Relaxed crystal structures

Mo3Al2Si4 (C2), relaxed in r2SCAN:
{"group": "C2", "cell": {"a": 4.681, "b": 8.15, "c": 6.543, "beta": 90.11}, "sites": [["Mo", "2a", 0, 0, 0], ["Mo", "4c", 0.2488, 0.7456, 0.3237], ["Al", "4c", 0.2426, 0.4155, 0.339], ["Si", "2a", 0, 0.3404, 0], ["Si", "2a", 0, 0.6576, 0], ["Si", "4c", 0.247, 0.5824, 0.6681]]}

Mo2AlSi3 (P4mm), relaxed in r2SCAN:
{"group": "P4mm", "cell": {"a": 3.203, "c": 8.065}, "sites": [["Mo", "1a", 0, 0, 0], ["Mo", "1b", 0.5, 0.5, 0.4823], ["Al", "1a", 0, 0, 0.6624], ["Si", "1a", 0, 0, 0.3305], ["Si", "1b", 0.5, 0.5, 0.1614], ["Si", "1b", 0.5, 0.5, 0.8328]]}

Mo2CuAl5 (P4/mmm), relaxed in r2SCAN:
{"group": "P4/mmm", "cell": {"a": 3.755, "c": 8.211}, "sites": [["Mo", "1a", 0, 0, 0], ["Mo", "1d", 0.5, 0.5, 0.5], ["Cu", "1b", 0, 0, 0.5], ["Al", "1c", 0.5, 0.5, 0], ["Al", "4i", 0, 0.5, 0.2621]]}

ScMo2Al4 (I4/mmm), relaxed in r2SCAN:
{"group": "I4/mmm", "cell": {"a": 6.605, "c": 5.288}, "sites": [["Sc", "2a", 0, 0, 0], ["Mo", "4d", 0, 0.5, 0.25], ["Al", "8h", 0.3039, 0.3039, 0]]}

Mo2AlGe3 (P1), relaxed in r2SCAN:
{"group": "P1", "cell": {"a": 4.816, "b": 4.819, "c": 13.393, "alpha": 90.01, "beta": 90.24, "gamma": 119.98}, "sites": [["Mo", "1a", 0, 0, 0], ["Mo", "1a", -0.0008, 0.9956, 0.4964], ["Mo", "1a", 0.4988, 0.4967, 0.3362], ["Mo", "1a", 0.5008, 0.4981, 0.8366], ["Mo", "1a", 0.9979, 0.4966, 0.6631], ["Mo", "1a", 0.998, 0.5002, 0.1666], ["Al", "1a", 0.1711, 0.8308, 0.8322], ["Al", "1a", 0.6604, 0.8334, 0.1657], ["Al", "1a", 0.6636, 0.8312, 0.6683], ["Ge", "1a", 0.1689, 0.8316, 0.3319], ["Ge", "1a", 0.3261, 0.1605, 0.6695], ["Ge", "1a", 0.3326, 0.171, 0.1659], ["Ge", "1a", 0.3385, 0.6797, 0.9996], ["Ge", "1a", 0.3415, 0.6734, 0.5022], ["Ge", "1a", 0.6603, 0.3234, 0.5015], ["Ge", "1a", 0.6689, 0.3311, 0.9992], ["Ge", "1a", 0.8245, 0.1583, 0.331], ["Ge", "1a", 0.8331, 0.1621, 0.8307]]}

ErMo2Al4 (I4/mmm), relaxed in r2SCAN:
{"group": "I4/mmm", "cell": {"a": 6.689, "c": 5.323}, "sites": [["Er", "2a", 0, 0, 0], ["Mo", "4d", 0, 0.5, 0.25], ["Al", "8h", 0.3062, 0.3062, 0]]}
